Relaxed surfaces of Cu6Ge (R-3m)

Miller indices refer to the conventional cell with roughly a = 4.1 Å, c = 17.8 Å. A slab's termination, or an adsorbate's site, needn't be the most stable one. Unless it was free, the lattice is the bulk crystal's, which may come from another functional.

A (10-17) slab with O added as an adsorbate (60 Cu, 10 Ge and 1 O atoms), relaxed in RPBE with the first 42 atoms held:
71
Lattice="8.362 0 0 -2.0905 10.3584 0 0 0 22.5974" pbc="T T F"
Ge 0.105 1.513 5.689
Ge 4.286 1.513 5.689
Cu 2.19 2.902 5.843
Cu 6.371 2.902 5.843
Cu 2.192 0.093 5.887
Cu 6.373 0.093 5.887
Cu 0.094 4.476 5.893
Cu 4.275 4.476 5.893
Cu 2.19 5.975 5.944
Cu 6.371 5.975 5.944
Cu 2.198 8.914 5.937
Cu 6.379 8.914 5.937
Cu 0.108 7.436 5.963
Cu 4.288 7.436 5.963
Cu 0.325 0.069 7.945
Cu 4.506 0.069 7.945
Cu 0.336 2.903 7.947
Cu 4.517 2.903 7.947
Ge 2.411 4.397 7.916
Ge 6.592 4.397 7.916
Cu 2.426 7.473 7.941
Cu 6.607 7.473 7.941
Cu 0.334 8.96 7.943
Cu 4.515 8.96 7.943
Cu 2.428 1.477 8.023
Cu 6.609 1.477 8.023
Cu 0.336 5.93 7.991
Cu 4.517 5.93 7.991
Cu 2.09 0.034 10.01
Cu 6.271 0.034 10.01
Cu 0 1.494 10.037
Cu 4.181 1.494 10.037
Cu 2.09 5.926 10.049
Cu 6.271 5.926 10.049
Ge 0 7.405 10.049
Ge 4.181 7.405 10.049
Cu 2.09 8.885 10.049
Cu 6.271 8.885 10.049
Cu 2.09 2.958 10.06
Cu 6.271 2.958 10.06
Cu 0 4.418 10.088
Cu 4.181 4.418 10.088
Ge 3.811 0.019 12.115
Cu 5.903 1.521 12.094
Cu -0.345 2.919 12.054
Cu 3.866 3.026 12.086
Cu 1.708 4.401 12.112
Cu 5.796 7.33 12.103
Cu -0.369 8.759 12.128
Ge 8.106 0.089 12.208
Cu 1.801 1.598 12.175
Cu 6.016 4.398 12.203
Cu 3.833 5.771 12.189
Cu -0.319 5.987 12.181
Cu 1.847 7.367 12.162
Cu 3.876 8.985 12.167
Cu -0.193 4.354 14.13
Cu 6.245 6.077 14.139
Cu 6.194 8.713 14.113
Cu 6.377 0.147 14.229
Cu 4.054 1.502 14.197
Cu 4.306 4.33 14.248
Cu 3.988 7.368 14.197
Cu 2.093 9.165 14.215
Cu -0.164 10.29 14.155
Cu 0.075 1.674 14.307
Cu 2.04 5.633 14.262
Cu 0.126 7.438 14.299
Ge 6.22 2.787 14.422
Ge 2.083 3.099 14.379
O 2.103 7.41 15.068

A (10-17) slab with O2H added as an adsorbate (60 Cu, 10 Ge, 1 H and 2 O atoms), relaxed in RPBE with the first 42 atoms held:
73
Lattice="8.362 0 0 -2.0905 10.3584 0 0 0 22.5974" pbc="T T F"
Ge 0.105 1.513 5.689
Ge 4.286 1.513 5.689
Cu 2.19 2.902 5.843
Cu 6.371 2.902 5.843
Cu 2.192 0.093 5.887
Cu 6.373 0.093 5.887
Cu 0.094 4.476 5.893
Cu 4.275 4.476 5.893
Cu 2.19 5.975 5.944
Cu 6.371 5.975 5.944
Cu 2.198 8.914 5.937
Cu 6.379 8.914 5.937
Cu 0.108 7.436 5.963
Cu 4.288 7.436 5.963
Cu 0.325 0.069 7.945
Cu 4.506 0.069 7.945
Cu 0.336 2.903 7.947
Cu 4.517 2.903 7.947
Ge 2.411 4.397 7.916
Ge 6.592 4.397 7.916
Cu 2.426 7.473 7.941
Cu 6.607 7.473 7.941
Cu 0.334 8.96 7.943
Cu 4.515 8.96 7.943
Cu 2.428 1.477 8.023
Cu 6.609 1.477 8.023
Cu 0.336 5.93 7.991
Cu 4.517 5.93 7.991
Cu 2.09 0.034 10.01
Cu 6.271 0.034 10.01
Cu 0 1.494 10.037
Cu 4.181 1.494 10.037
Cu 2.09 5.926 10.049
Cu 6.271 5.926 10.049
Ge 0 7.405 10.049
Ge 4.181 7.405 10.049
Cu 2.09 8.885 10.049
Cu 6.271 8.885 10.049
Cu 2.09 2.958 10.06
Cu 6.271 2.958 10.06
Cu 0 4.418 10.088
Cu 4.181 4.418 10.088
Cu 6.04 1.573 12.118
Cu 3.885 2.924 12.093
Cu -0.256 3.036 12.076
Cu 1.841 4.426 12.088
Cu -0.34 5.822 12.131
Cu 3.896 5.886 12.095
Cu 5.986 7.389 12.12
Cu -0.242 8.926 12.093
Ge 3.895 0.114 12.175
Cu 5.947 4.37 12.151
Cu 1.737 7.308 12.19
Cu 3.801 8.855 12.161
Cu 1.756 1.519 12.266
Ge 5.955 10.33 12.264
Cu 5.773 0.107 14.143
Cu 5.66 5.95 14.133
Cu -0.611 7.348 14.085
Cu 7.835 1.682 14.224
Cu -0.695 4.436 14.244
Cu 3.623 4.426 14.18
Cu 1.428 5.839 14.179
Cu 3.507 7.214 14.157
Cu 5.527 8.658 14.216
Cu 1.54 8.755 14.195
Cu -0.817 10.167 14.257
Cu 3.543 1.739 14.367
Ge 5.685 2.974 14.409
Ge 1.46 3.218 14.367
O 0.872 10.348 15.383
O 0.844 10.197 16.9
H 2.319 0.564 17.127

A (10-17) slab with O2H added as an adsorbate (60 Cu, 10 Ge, 1 H and 2 O atoms), relaxed in RPBE with the first 42 atoms held:
73
Lattice="8.362 0 0 -2.0905 10.3584 0 0 0 22.5974" pbc="T T F"
Ge 0.105 1.513 5.689
Ge 4.286 1.513 5.689
Cu 2.19 2.902 5.843
Cu 6.371 2.902 5.843
Cu 2.192 0.093 5.887
Cu 6.373 0.093 5.887
Cu 0.094 4.476 5.893
Cu 4.275 4.476 5.893
Cu 2.19 5.975 5.944
Cu 6.371 5.975 5.944
Cu 2.198 8.914 5.937
Cu 6.379 8.914 5.937
Cu 0.108 7.436 5.963
Cu 4.288 7.436 5.963
Cu 0.325 0.069 7.945
Cu 4.506 0.069 7.945
Cu 0.336 2.903 7.947
Cu 4.517 2.903 7.947
Ge 2.411 4.397 7.916
Ge 6.592 4.397 7.916
Cu 2.426 7.473 7.941
Cu 6.607 7.473 7.941
Cu 0.334 8.96 7.943
Cu 4.515 8.96 7.943
Cu 2.428 1.477 8.023
Cu 6.609 1.477 8.023
Cu 0.336 5.93 7.991
Cu 4.517 5.93 7.991
Cu 2.09 0.034 10.01
Cu 6.271 0.034 10.01
Cu 0 1.494 10.037
Cu 4.181 1.494 10.037
Cu 2.09 5.926 10.049
Cu 6.271 5.926 10.049
Ge 0 7.405 10.049
Ge 4.181 7.405 10.049
Cu 2.09 8.885 10.049
Cu 6.271 8.885 10.049
Cu 2.09 2.958 10.06
Cu 6.271 2.958 10.06
Cu 0 4.418 10.088
Cu 4.181 4.418 10.088
Cu 6.057 1.57 12.1
Cu 3.887 2.911 12.1
Cu -0.251 3.047 12.077
Cu 1.85 4.428 12.085
Cu -0.341 5.818 12.136
Cu 3.901 5.889 12.093
Cu 5.986 7.394 12.121
Cu -0.235 8.919 12.089
Ge 3.894 0.121 12.188
Cu 5.943 4.367 12.156
Cu 1.741 7.3 12.181
Cu 3.799 8.858 12.16
Cu 1.75 1.523 12.265
Ge 5.962 10.321 12.272
Cu 5.758 0.119 14.134
Cu 5.656 5.956 14.131
Cu -0.618 7.348 14.089
Cu 7.836 1.679 14.214
Cu 3.623 4.427 14.175
Cu 1.42 5.846 14.18
Cu 3.507 7.213 14.157
Cu 1.537 8.733 14.194
Cu 5.523 8.671 14.219
Cu -0.713 4.431 14.25
Cu -0.793 10.172 14.252
Cu 3.503 1.745 14.398
Ge 5.67 2.948 14.398
Ge 1.447 3.236 14.376
O 0.879 10.339 15.399
O 0.607 10.309 16.903
H 1.516 10.143 17.222

A (10-17) slab (60 Cu and 10 Ge atoms), relaxed in RPBE with the first 42 atoms held:
70
Lattice="8.362 0 0 -2.0905 10.3584 0 0 0 22.5974" pbc="T T F"
Ge 0.105 1.513 5.689
Ge 4.286 1.513 5.689
Cu 2.19 2.902 5.843
Cu 6.371 2.902 5.843
Cu 2.192 0.093 5.887
Cu 6.373 0.093 5.887
Cu 0.094 4.476 5.893
Cu 4.275 4.476 5.893
Cu 2.19 5.975 5.944
Cu 6.371 5.975 5.944
Cu 2.198 8.914 5.937
Cu 6.379 8.914 5.937
Cu 0.108 7.436 5.963
Cu 4.288 7.436 5.963
Cu 0.325 0.069 7.945
Cu 4.506 0.069 7.945
Cu 0.336 2.903 7.947
Cu 4.517 2.903 7.947
Ge 2.411 4.397 7.916
Ge 6.592 4.397 7.916
Cu 2.426 7.473 7.941
Cu 6.607 7.473 7.941
Cu 0.334 8.96 7.943
Cu 4.515 8.96 7.943
Cu 2.428 1.477 8.023
Cu 6.609 1.477 8.023
Cu 0.336 5.93 7.991
Cu 4.517 5.93 7.991
Cu 2.09 0.034 10.01
Cu 6.271 0.034 10.01
Cu 0 1.494 10.037
Cu 4.181 1.494 10.037
Cu 2.09 5.926 10.049
Cu 6.271 5.926 10.049
Ge 0 7.405 10.049
Ge 4.181 7.405 10.049
Cu 2.09 8.885 10.049
Cu 6.271 8.885 10.049
Cu 2.09 2.958 10.06
Cu 6.271 2.958 10.06
Cu 0 4.418 10.088
Cu 4.181 4.418 10.088
Ge 3.88 0.113 12.15
Cu 6.02 1.556 12.11
Cu 3.877 2.924 12.084
Cu -0.28 3.027 12.074
Cu 1.832 4.405 12.107
Cu 3.885 5.888 12.121
Cu 5.972 7.399 12.126
Cu -0.268 8.908 12.063
Cu 1.737 1.537 12.216
Cu 5.932 4.356 12.195
Cu -0.36 5.812 12.187
Cu 1.731 7.293 12.2
Cu 3.807 8.878 12.16
Ge 5.948 10.353 12.192
Cu 5.772 5.987 14.132
Cu -0.484 7.437 14.108
Cu 1.609 8.917 14.115
Cu 5.761 0.103 14.22
Cu 7.915 1.587 14.208
Cu 3.731 4.391 14.174
Cu 1.518 5.797 14.179
Cu 3.586 7.297 14.153
Cu 5.656 8.779 14.191
Cu -0.577 10.219 14.224
Cu 3.541 1.532 14.287
Cu -0.627 4.335 14.254
Ge 5.719 2.836 14.426
Ge 1.568 3.1 14.407

A (10-17) slab with OH added as an adsorbate (60 Cu, 10 Ge, 1 H and 1 O atoms), relaxed in RPBE with the first 42 atoms held:
72
Lattice="8.362 0 0 -2.0905 10.3584 0 0 0 22.5974" pbc="T T F"
Ge 0.105 1.513 5.689
Ge 4.286 1.513 5.689
Cu 2.19 2.902 5.843
Cu 6.371 2.902 5.843
Cu 2.192 0.093 5.887
Cu 6.373 0.093 5.887
Cu 0.094 4.476 5.893
Cu 4.275 4.476 5.893
Cu 2.19 5.975 5.944
Cu 6.371 5.975 5.944
Cu 2.198 8.914 5.937
Cu 6.379 8.914 5.937
Cu 0.108 7.436 5.963
Cu 4.288 7.436 5.963
Cu 0.325 0.069 7.945
Cu 4.506 0.069 7.945
Cu 0.336 2.903 7.947
Cu 4.517 2.903 7.947
Ge 2.411 4.397 7.916
Ge 6.592 4.397 7.916
Cu 2.426 7.473 7.941
Cu 6.607 7.473 7.941
Cu 0.334 8.96 7.943
Cu 4.515 8.96 7.943
Cu 2.428 1.477 8.023
Cu 6.609 1.477 8.023
Cu 0.336 5.93 7.991
Cu 4.517 5.93 7.991
Cu 2.09 0.034 10.01
Cu 6.271 0.034 10.01
Cu 0 1.494 10.037
Cu 4.181 1.494 10.037
Cu 2.09 5.926 10.049
Cu 6.271 5.926 10.049
Ge 0 7.405 10.049
Ge 4.181 7.405 10.049
Cu 2.09 8.885 10.049
Cu 6.271 8.885 10.049
Cu 2.09 2.958 10.06
Cu 6.271 2.958 10.06
Cu 0 4.418 10.088
Cu 4.181 4.418 10.088
Cu 1.887 1.571 12.114
Cu -0.28 2.908 12.105
Cu 3.944 3.043 12.077
Cu 6.044 4.427 12.087
Cu 3.858 5.818 12.131
Cu -0.271 5.892 12.095
Cu 1.824 7.389 12.121
Cu 3.953 8.933 12.097
Ge 8.095 0.112 12.163
Cu 1.776 4.37 12.151
Cu 5.928 7.319 12.195
Cu -0.361 8.851 12.154
Cu 5.95 1.513 12.26
Ge 1.792 10.322 12.28
Cu 1.607 0.097 14.131
Cu 1.481 5.952 14.134
Cu 3.577 7.343 14.083
Cu 3.658 1.691 14.225
Cu -0.553 4.427 14.179
Cu 3.488 4.438 14.25
Cu 5.614 5.846 14.178
Cu -0.671 7.218 14.161
Cu 1.356 8.645 14.226
Cu 5.727 8.75 14.216
Cu 3.36 10.176 14.276
Cu 7.72 1.746 14.412
Ge 1.504 2.968 14.404
Ge 5.644 3.22 14.364
O 5.047 10.341 15.407
H 4.969 10.276 16.373

A (11-20) slab (30 Cu and 5 Ge atoms), relaxed in r2SCAN with the first 7 atoms held:
35
Lattice="6.2952 0 0 -2.6384 6.5473 0 0 0 22.2909" pbc="T T F"
Ge 0 0 11.145
Cu 2.33 0.939 11.145
Cu 4.639 1.869 11.145
Cu 0.708 2.822 11.145
Cu 2.948 3.725 11.145
Cu -0.982 4.678 11.145
Cu 1.327 5.608 11.145
Ge 0 0 6.838
Cu 2.272 0.921 7.124
Cu 4.631 1.762 7.129
Cu -0.974 4.785 7.129
Cu 1.385 5.626 7.124
Cu 0.664 2.853 7.158
Cu 2.993 3.694 7.158
Cu 0.309 1.332 9.084
Cu 2.621 2.315 9.125
Ge -1.319 3.274 9.062
Cu 1.036 4.232 9.125
Cu 3.348 5.216 9.084
Cu 4.256 0.447 9.156
Cu -0.599 6.1 9.156
Cu 4.256 0.447 13.135
Cu -0.599 6.1 13.135
Cu 0.309 1.332 13.206
Cu 2.621 2.315 13.166
Ge -1.319 3.274 13.229
Cu 1.036 4.232 13.166
Cu 3.348 5.216 13.206
Cu 0.664 2.853 15.133
Cu 2.993 3.694 15.133
Cu 2.272 0.921 15.166
Cu 4.631 1.762 15.162
Cu -0.974 4.785 15.162
Cu 1.385 5.626 15.166
Ge 0 0 15.453

A (11-20) slab with H2O added as an adsorbate (30 Cu, 5 Ge, 2 H and 1 O atoms), relaxed in r2SCAN with the first 21 atoms held:
38
Lattice="6.2952 0 0 -2.6384 6.5473 0 0 0 22.2909" pbc="T T F"
Ge 0 0 5.588
Cu 2.272 0.921 5.874
Cu 4.631 1.762 5.879
Cu 0.664 2.853 5.908
Cu 2.993 3.694 5.908
Cu -0.974 4.785 5.879
Cu 1.385 5.626 5.874
Cu 0.309 1.332 7.834
Ge -1.319 3.274 7.812
Cu 3.348 5.216 7.834
Cu 4.256 0.447 7.906
Cu 2.621 2.315 7.875
Cu 1.036 4.232 7.875
Cu -0.599 6.1 7.906
Ge 0 0 9.895
Cu 2.33 0.939 9.895
Cu 4.639 1.869 9.895
Cu 0.708 2.822 9.895
Cu 2.948 3.725 9.895
Cu -0.982 4.678 9.895
Cu 1.327 5.608 9.895
Cu -0.33 6.04 11.848
Cu 4.536 0.393 11.853
Cu 2.9 2.248 11.909
Cu 3.611 5.17 11.943
Ge -1.057 3.22 11.976
Cu 1.29 4.127 11.964
Cu 0.599 1.308 12.069
Cu 2.574 0.827 13.893
Cu 4.934 1.665 13.899
Cu 3.355 3.644 13.851
Cu -0.64 4.75 13.875
Cu 1.712 5.582 13.891
Cu 1.005 2.823 14.044
Ge -2.333 6.435 14.251
O 1.107 2.956 16.258
H 1.957 2.537 16.447
H 1.263 3.903 16.374

A (11-20) slab (30 Cu and 5 Ge atoms), relaxed in r2SCAN with the first 21 atoms held:
35
Lattice="6.2952 0 0 -2.6384 6.5473 0 0 0 22.2909" pbc="T T F"
Ge 0 0 5.588
Cu 2.272 0.921 5.874
Cu 4.631 1.762 5.879
Cu 0.664 2.853 5.908
Cu 2.993 3.694 5.908
Cu -0.974 4.785 5.879
Cu 1.385 5.626 5.874
Cu 0.309 1.332 7.834
Ge -1.319 3.274 7.812
Cu 3.348 5.216 7.834
Cu 4.256 0.447 7.906
Cu 2.621 2.315 7.875
Cu 1.036 4.232 7.875
Cu -0.599 6.1 7.906
Ge 0 0 9.895
Cu 2.33 0.939 9.895
Cu 4.639 1.869 9.895
Cu 0.708 2.822 9.895
Cu 2.948 3.725 9.895
Cu -0.982 4.678 9.895
Cu 1.327 5.608 9.895
Cu 4.533 0.383 11.877
Cu 2.899 2.249 11.908
Cu 1.302 4.159 11.925
Cu -0.331 6.04 11.877
Cu 0.587 1.283 11.994
Ge -1.062 3.229 11.979
Cu 3.615 5.162 11.966
Cu 2.506 0.877 13.911
Cu 4.882 1.699 13.903
Cu 0.909 2.827 13.913
Cu 3.247 3.631 13.886
Cu -0.733 4.748 13.911
Cu 1.631 5.569 13.912
Ge -2.401 6.484 14.245

A (11-20) slab with NH3 added as an adsorbate (30 Cu, 5 Ge, 3 H and 1 N atoms), relaxed in r2SCAN with the first 21 atoms held:
39
Lattice="6.2952 0 0 -2.6384 6.5473 0 0 0 22.2909" pbc="T T F"
Ge 0 0 5.588
Cu 2.272 0.921 5.874
Cu 4.631 1.762 5.879
Cu 0.664 2.853 5.908
Cu 2.993 3.694 5.908
Cu -0.974 4.785 5.879
Cu 1.385 5.626 5.874
Cu 0.309 1.332 7.834
Ge -1.319 3.274 7.812
Cu 3.348 5.216 7.834
Cu 4.256 0.447 7.906
Cu 2.621 2.315 7.875
Cu 1.036 4.232 7.875
Cu -0.599 6.1 7.906
Ge 0 0 9.895
Cu 2.33 0.939 9.895
Cu 4.639 1.869 9.895
Cu 0.708 2.822 9.895
Cu 2.948 3.725 9.895
Cu -0.982 4.678 9.895
Cu 1.327 5.608 9.895
Cu 3.99 0.524 11.832
Cu -0.88 6.183 11.846
Cu 2.331 2.367 11.935
Cu 0.718 4.244 11.945
Cu 3.04 5.293 11.949
Ge 4.676 3.325 11.983
Cu 0.018 1.441 12.09
Cu -1.326 4.916 13.847
Cu 1.877 0.973 13.91
Cu 4.242 1.781 13.887
Cu 2.699 3.796 13.863
Cu 1.023 5.738 13.865
Cu 0.336 3.019 14.074
Ge 5.907 0.003 14.271
N 0.196 3.088 16.135
H -0.765 3.253 16.417
H 0.499 2.204 16.532
H 0.772 3.834 16.51

A (10-17) slab with H2O added as an adsorbate (60 Cu, 10 Ge, 2 H and 1 O atoms), relaxed in r2SCAN with the first 42 atoms held:
73
Lattice="8.1509 0 0 -2.0377 10.0952 0 0 0 22.3767" pbc="T T F"
Ge 0.139 1.466 5.682
Ge 4.215 1.466 5.682
Cu 2.175 0.08 5.895
Cu 6.251 0.08 5.895
Cu 2.173 2.82 5.85
Cu 6.249 2.82 5.85
Cu 0.131 4.357 5.901
Cu 4.206 4.357 5.901
Cu 2.172 5.828 5.938
Cu 6.247 5.828 5.938
Cu 2.178 8.684 5.936
Cu 6.253 8.684 5.936
Cu 0.139 7.251 5.957
Cu 4.215 7.251 5.957
Cu 0.241 0.065 7.884
Cu 4.317 0.065 7.884
Cu 0.249 2.827 7.892
Cu 4.325 2.827 7.892
Ge 2.28 4.287 7.851
Ge 6.355 4.287 7.851
Cu 0.253 5.779 7.931
Cu 4.329 5.779 7.931
Cu 2.292 7.278 7.885
Cu 6.367 7.278 7.885
Cu 0.252 8.722 7.893
Cu 4.327 8.722 7.893
Cu 2.286 1.438 7.971
Cu 6.362 1.438 7.971
Cu 2.038 0.03 9.903
Cu 6.113 0.03 9.903
Cu 0 1.453 9.931
Cu 4.075 1.453 9.931
Cu 2.038 2.884 9.946
Cu 6.113 2.884 9.946
Cu 2.038 5.772 9.941
Cu 6.113 5.772 9.941
Ge 0 7.216 9.938
Ge 4.075 7.216 9.938
Cu 2.038 8.66 9.935
Cu 6.113 8.66 9.935
Cu 0 4.306 9.974
Cu 4.075 4.306 9.974
Cu 0.256 2.865 11.904
Cu 4.38 2.916 11.891
Cu 4.404 8.667 11.917
Ge 4.333 0.003 12.024
Ge 0.284 0.09 11.966
Cu 2.347 1.519 11.969
Cu 6.364 1.479 12.008
Cu 2.292 4.236 12.02
Cu 6.398 4.326 12.028
Cu 0.31 5.724 11.964
Cu 4.318 5.691 12.018
Cu 2.336 7.204 11.969
Cu 0.238 8.644 11.955
Cu 6.377 7.076 12.061
Cu 0.196 4.25 13.942
Cu 2.197 5.795 13.912
Cu 0.121 7.165 13.905
Cu 4.228 7.252 13.891
Cu 6.277 8.693 13.884
Cu 2.19 0.021 13.986
Cu 0.085 1.455 14.038
Cu 4.245 1.51 13.992
Cu 4.148 4.197 13.982
Cu 2.13 8.584 13.972
Cu 4.175 10.005 13.997
Cu 6.221 5.695 14.081
Ge 2.15 2.776 14.215
Ge 6.26 2.899 14.153
O 6.276 5.984 16.264
H 6.321 6.943 16.38
H -1.018 5.65 16.561

A (10-17) slab (60 Cu and 10 Ge atoms), relaxed in r2SCAN with the first 42 atoms held:
70
Lattice="8.1509 0 0 -2.0377 10.0952 0 0 0 22.3767" pbc="T T F"
Ge 0.139 1.466 5.682
Ge 4.215 1.466 5.682
Cu 2.175 0.08 5.895
Cu 6.251 0.08 5.895
Cu 2.173 2.82 5.85
Cu 6.249 2.82 5.85
Cu 0.131 4.357 5.901
Cu 4.206 4.357 5.901
Cu 2.172 5.828 5.938
Cu 6.247 5.828 5.938
Cu 2.178 8.684 5.936
Cu 6.253 8.684 5.936
Cu 0.139 7.251 5.957
Cu 4.215 7.251 5.957
Cu 0.241 0.065 7.884
Cu 4.317 0.065 7.884
Cu 0.249 2.827 7.892
Cu 4.325 2.827 7.892
Ge 2.28 4.287 7.851
Ge 6.355 4.287 7.851
Cu 0.253 5.779 7.931
Cu 4.329 5.779 7.931
Cu 2.292 7.278 7.885
Cu 6.367 7.278 7.885
Cu 0.252 8.722 7.893
Cu 4.327 8.722 7.893
Cu 2.286 1.438 7.971
Cu 6.362 1.438 7.971
Cu 2.038 0.03 9.903
Cu 6.113 0.03 9.903
Cu 0 1.453 9.931
Cu 4.075 1.453 9.931
Cu 2.038 2.884 9.946
Cu 6.113 2.884 9.946
Cu 2.038 5.772 9.941
Cu 6.113 5.772 9.941
Ge 0 7.216 9.938
Ge 4.075 7.216 9.938
Cu 2.038 8.66 9.935
Cu 6.113 8.66 9.935
Cu 0 4.306 9.974
Cu 4.075 4.306 9.974
Cu 0.274 2.876 11.915
Cu 4.367 2.924 11.906
Cu 4.382 8.652 11.933
Ge 4.335 0.017 12.028
Ge 0.272 0.072 11.999
Cu 2.341 1.516 11.96
Cu 6.368 1.499 12.018
Cu 2.294 4.262 12.015
Cu 6.403 4.287 11.967
Cu 0.29 5.724 11.972
Cu 4.337 5.695 11.998
Cu 6.382 7.127 12.016
Cu 2.333 7.178 11.974
Cu 0.256 8.64 11.972
Cu 2.157 5.793 13.931
Cu 0.074 7.143 13.934
Cu 4.211 7.202 13.915
Cu 6.241 8.649 13.917
Cu 2.15 0.036 13.975
Cu 0.042 1.492 14.038
Cu 4.22 1.53 13.997
Cu 4.127 4.249 14.003
Cu 0.149 4.272 13.972
Cu 6.203 5.688 13.953
Cu 2.102 8.571 13.952
Cu 4.148 10.006 13.986
Ge 2.125 2.803 14.193
Ge 6.219 2.952 14.179

A (10-17) slab with NH3 added as an adsorbate (60 Cu, 10 Ge, 3 H and 1 N atoms), relaxed in r2SCAN with the first 42 atoms held:
74
Lattice="8.1509 0 0 -2.0377 10.0952 0 0 0 22.3767" pbc="T T F"
Ge 0.139 1.466 5.682
Ge 4.215 1.466 5.682
Cu 2.175 0.08 5.895
Cu 6.251 0.08 5.895
Cu 2.173 2.82 5.85
Cu 6.249 2.82 5.85
Cu 0.131 4.357 5.901
Cu 4.206 4.357 5.901
Cu 2.172 5.828 5.938
Cu 6.247 5.828 5.938
Cu 2.178 8.684 5.936
Cu 6.253 8.684 5.936
Cu 0.139 7.251 5.957
Cu 4.215 7.251 5.957
Cu 0.241 0.065 7.884
Cu 4.317 0.065 7.884
Cu 0.249 2.827 7.892
Cu 4.325 2.827 7.892
Ge 2.28 4.287 7.851
Ge 6.355 4.287 7.851
Cu 0.253 5.779 7.931
Cu 4.329 5.779 7.931
Cu 2.292 7.278 7.885
Cu 6.367 7.278 7.885
Cu 0.252 8.722 7.893
Cu 4.327 8.722 7.893
Cu 2.286 1.438 7.971
Cu 6.362 1.438 7.971
Cu 2.038 0.03 9.903
Cu 6.113 0.03 9.903
Cu 0 1.453 9.931
Cu 4.075 1.453 9.931
Cu 2.038 2.884 9.946
Cu 6.113 2.884 9.946
Cu 2.038 5.772 9.941
Cu 6.113 5.772 9.941
Ge 0 7.216 9.938
Ge 4.075 7.216 9.938
Cu 2.038 8.66 9.935
Cu 6.113 8.66 9.935
Cu 0 4.306 9.974
Cu 4.075 4.306 9.974
Cu 4.334 2.865 11.898
Cu 0.323 2.953 11.892
Cu 2.36 4.299 11.944
Cu 6.464 7.169 11.939
Ge 4.378 0.091 11.993
Cu 6.441 1.551 11.955
Cu 6.36 4.248 12.029
Cu 0.271 5.649 11.983
Cu 4.385 5.749 11.958
Cu 2.282 7.109 12.007
Cu 4.33 8.599 11.981
Cu 0.319 8.724 11.981
Cu 2.274 1.438 12.124
Ge -1.791 10.086 12.068
Cu 0.168 1.593 13.942
Cu 6.239 5.82 13.927
Cu 0.162 7.164 13.876
Cu 6.128 8.476 13.931
Cu 2.218 8.633 13.872
Cu 6.255 0.059 13.959
Cu 4.129 1.526 14.002
Cu 0.023 4.259 14.024
Cu 4.266 4.292 13.954
Cu 2.123 5.656 13.957
Cu 4.121 7.086 13.966
Ge 6.208 2.79 14.23
Ge 2.158 3.037 14.155
Cu 0.043 9.905 14.168
N 0.069 9.92 16.216
H 1.729 0.699 16.569
H -0.483 9.158 16.597
H 1.018 9.825 16.562
